Relaxed crystal structures

Gd(OH)3 (P63/m), relaxed in r2SCAN:
{"group": "P6_3/m", "cell": {"a": 6.339, "c": 3.609}, "sites": [["Gd", "2c", "1/3", "2/3", 0.25], ["O", "6h", 0.3943, 0.311, 0.25], ["H", "6h", 0.276, 0.1399, 0.25]]}
